Relaxed structures: Im-3m W(111) on P4/mmm PdHg(110)

2 cells of W(111) on 2 of PdHg(110), with [10-1] along [1-10]; the film is strained by −2.0% and −4.1% in the plane and +2.9% along its normal. The learned potential PET-MAD placed the film on the substrate, for up to three pairs of terminations. DFT then relaxed up to 6 Å on each side of the interface, with the rest of the substrate held and the rest of the film rigid, and the same atoms of each slab alone.

The interface (Hg12Pd12W26), relaxed in r2SCAN+rVV10:
50
Lattice="0 4.2849 0 -7.5815 0 0 0 0 38.4" pbc="T T F"
Hg -5.692 4.283 7.221
Hg -1.901 4.283 7.221
Pd -3.798 2.143 7.575
Pd -0.008 2.143 7.575
Pd -3.795 0 9.55
Pd -0.004 0 9.55
Hg -5.69 2.142 9.569
Hg -1.9 2.142 9.569
Pd -3.794 2.141 11.688
Pd -0.003 2.141 11.688
Hg -5.689 4.284 11.684
Hg -1.898 4.284 11.684
Pd -7.558 0.002 13.774
Pd -3.81 0.002 13.836
Hg -5.625 2.144 13.81
Hg -1.933 2.145 13.839
Pd -7.475 2.148 15.73
Hg -1.895 0.008 15.937
Pd -3.914 2.149 16
Hg -5.743 0.006 16.26
Hg -1.685 2.153 17.771
Hg -5.888 2.153 18.331
Pd -3.838 0.011 18.516
Pd -1.016 0.012 19.39
W -6.052 0.012 20.288
W -2.537 2.155 20.346
W -7.454 2.155 21.047
W -3.669 0.013 21.222
W -1.156 0.013 22.086
W -4.948 2.155 22.07
W -6.204 0.013 22.972
W -2.387 2.155 23.007
W -7.463 2.155 23.93
W -3.673 0.013 23.98
W -1.133 0.013 24.89
W -4.939 2.155 24.879
W -6.198 0.013 25.833
W -2.407 2.155 25.833
W -3.672 0.013 26.772
W -7.462 2.155 26.772
W -1.145 0.013 27.713
W -4.936 2.155 27.713
W -6.202 0.013 28.657
W -2.411 2.155 28.657
W -3.676 0.011 29.617
W -7.466 2.154 29.617
W -1.146 0.012 30.469
W -4.937 2.155 30.469
W -6.215 0.014 31.238
W -2.425 2.156 31.238

The strained slab of Im-3m W(111) alone (W26), relaxed in r2SCAN+rVV10:
26
Lattice="0 4.2849 0 -7.5815 0 0 0 0 24" pbc="T T F"
W -6.151 0.018 6.609
W -2.36 2.161 6.609
W -3.632 0.018 7.372
W -7.423 2.161 7.372
W -1.117 0.018 8.165
W -4.908 2.161 8.165
W -6.159 0.018 9.176
W -2.369 2.161 9.176
W -3.64 0.018 10.094
W -7.431 2.161 10.094
W -1.116 0.018 11.056
W -4.907 2.161 11.056
W -6.173 0.018 11.998
W -2.382 2.161 11.998
W -3.647 0.018 12.938
W -7.438 2.161 12.938
W -1.12 0.018 13.878
W -4.911 2.161 13.878
W -6.177 0.018 14.822
W -2.387 2.161 14.822
W -3.651 0.017 15.782
W -7.442 2.159 15.782
W -1.122 0.018 16.634
W -4.912 2.16 16.634
W -6.191 0.019 17.403
W -2.4 2.162 17.403
